Relaxed surfaces of RuAsSb (P21/c)

Miller indices refer to the conventional cell with roughly a = 6.5 Å, b = 6.5 Å, c = 6.5 Å, beta = 123.1°. A slab's termination, or an adsorbate's site, needn't be the most stable one. Unless it was free, the lattice is the bulk crystal's, which may come from another functional.

A (100) slab (8 As, 8 Ru and 8 Sb atoms), relaxed in RPBE:
24
Lattice="6.536 0 0 0 6.5868 0 0 0 23.6314" pbc="T T F"
Sb 4.188 1.451 7.233
Sb 5.616 4.744 7.233
Ru 0.016 2.349 7.883
Ru 3.252 5.642 7.883
As 0.935 0.053 8.084
As 2.333 3.346 8.084
As 5.594 3.069 9.953
As 4.21 6.362 9.953
Ru 6.492 0.703 10.365
Ru 3.311 3.996 10.365
Sb 2.38 1.597 10.895
Sb 0.888 4.891 10.895
Sb 5.648 1.696 12.736
Sb 4.156 4.989 12.736
Ru 3.224 2.591 13.266
Ru 0.043 5.884 13.266
As 2.326 0.225 13.678
As 0.942 3.518 13.678
As 4.203 3.241 15.548
As 5.601 6.534 15.548
Ru 3.284 0.945 15.749
Ru 6.52 4.238 15.749
Sb 0.92 1.843 16.398
Sb 2.348 5.136 16.398

A (100) slab with H added as an adsorbate (8 As, 1 H, 8 Ru and 8 Sb atoms), relaxed in RPBE with the first 14 atoms held:
25
Lattice="6.536 0 0 0 6.5868 0 0 0 23.6314" pbc="T T F"
Sb 4.188 1.451 5.983
Sb 5.616 4.744 5.983
Ru 0.016 2.349 6.633
Ru 3.252 5.642 6.633
As 0.935 0.053 6.834
As 2.333 3.346 6.834
As 5.594 3.069 8.703
As 4.21 6.362 8.703
Ru 6.492 0.703 9.115
Ru 3.311 3.996 9.115
Sb 2.38 1.597 9.645
Sb 0.888 4.891 9.645
Sb 5.648 1.696 11.486
Sb 4.156 4.989 11.486
Ru 3.226 2.578 12.024
Ru 0.054 5.883 11.999
As 2.338 0.216 12.407
As 0.944 3.516 12.409
As 5.655 0.024 14.284
As 4.256 3.28 14.363
Ru 0.023 4.291 14.495
Ru 3.347 1.043 14.585
Sb 2.391 5.208 14.989
Sb 0.953 1.925 15.15
H 3.825 1.148 16.149

A (100) slab with H added as an adsorbate (8 As, 1 H, 8 Ru and 8 Sb atoms), relaxed in RPBE with the first 14 atoms held:
25
Lattice="6.536 0 0 0 6.5868 0 0 0 23.6314" pbc="T T F"
Sb 4.188 1.451 5.983
Sb 5.616 4.744 5.983
Ru 0.016 2.349 6.633
Ru 3.252 5.642 6.633
As 0.935 0.053 6.834
As 2.333 3.346 6.834
As 5.594 3.069 8.703
As 4.21 6.362 8.703
Ru 6.492 0.703 9.115
Ru 3.311 3.996 9.115
Sb 2.38 1.597 9.645
Sb 0.888 4.891 9.645
Sb 5.648 1.696 11.486
Sb 4.156 4.989 11.486
Ru 3.217 2.593 12.019
Ru 0.044 5.886 12.007
As 2.329 0.227 12.433
As 0.937 3.534 12.426
As 4.17 3.235 14.306
As 5.613 6.541 14.263
Ru 3.308 0.904 14.487
Ru 6.51 4.238 14.48
Sb 2.353 5.122 15.188
Sb 0.885 1.803 15.255
H 0.539 1.651 16.953
